Relaxed structures: Fm-3m KCl(100) on Fm-3m CsF(100)

1 cell of KCl(100) on 1 of CsF(100), with [01-1] along [011]; the film is strained by −4.6% and −4.6% in the plane and +0.8% along its normal. The learned potential PET-MAD placed the film on the substrate, for up to three pairs of terminations. DFT then relaxed up to 6 Å on each side of the interface, with the rest of the substrate held and the rest of the film rigid, and the same atoms of each slab alone.

The interface (6 Cl, 7 Cs, 7 F and 6 K atoms), relaxed in r2SCAN+rVV10:
26
Lattice="4.2077 0 0 0 4.2077 0 0 0 50.4" pbc="T T F"
Cs 4.205 0.002 6.778
F 2.099 2.104 6.889
F 4.207 0.008 9.722
Cs 2.111 2.112 9.792
Cs 0 0 12.781
F 2.104 2.104 12.781
F 0 0 15.756
Cs 2.104 2.104 15.756
Cs 0 0 18.731
F 2.104 2.104 18.731
F 4.205 0.014 21.702
Cs 2.109 2.114 21.751
Cs 0.033 4.152 24.666
F 2.139 2.046 24.888
K 2.171 2.061 27.736
Cl 0.066 4.168 27.982
Cl 2.183 2.055 31.004
K 0.08 4.159 31.054
K 2.187 2.06 34.175
Cl 0.084 4.164 34.175
Cl 2.187 2.06 37.321
K 0.084 4.164 37.321
K 2.194 2.065 40.471
Cl 0.089 4.168 40.471
Cl 2.187 2.062 43.622
K 0.084 4.166 43.599

The strained slab of Fm-3m KCl(100) alone (6 Cl and 6 K atoms), relaxed in r2SCAN+rVV10:
12
Lattice="4.2077 0 0 0 4.2077 0 0 0 28.8" pbc="T T F"
Cl 0.081 4.166 6.526
K 2.185 2.062 6.555
Cl 2.184 2.058 9.682
K 0.081 4.162 9.679
K 2.187 2.06 12.827
Cl 0.084 4.164 12.827
Cl 2.187 2.06 15.973
K 0.084 4.164 15.973
K 2.194 2.065 19.123
Cl 0.089 4.168 19.122
Cl 2.187 2.062 22.274
K 0.084 4.166 22.251
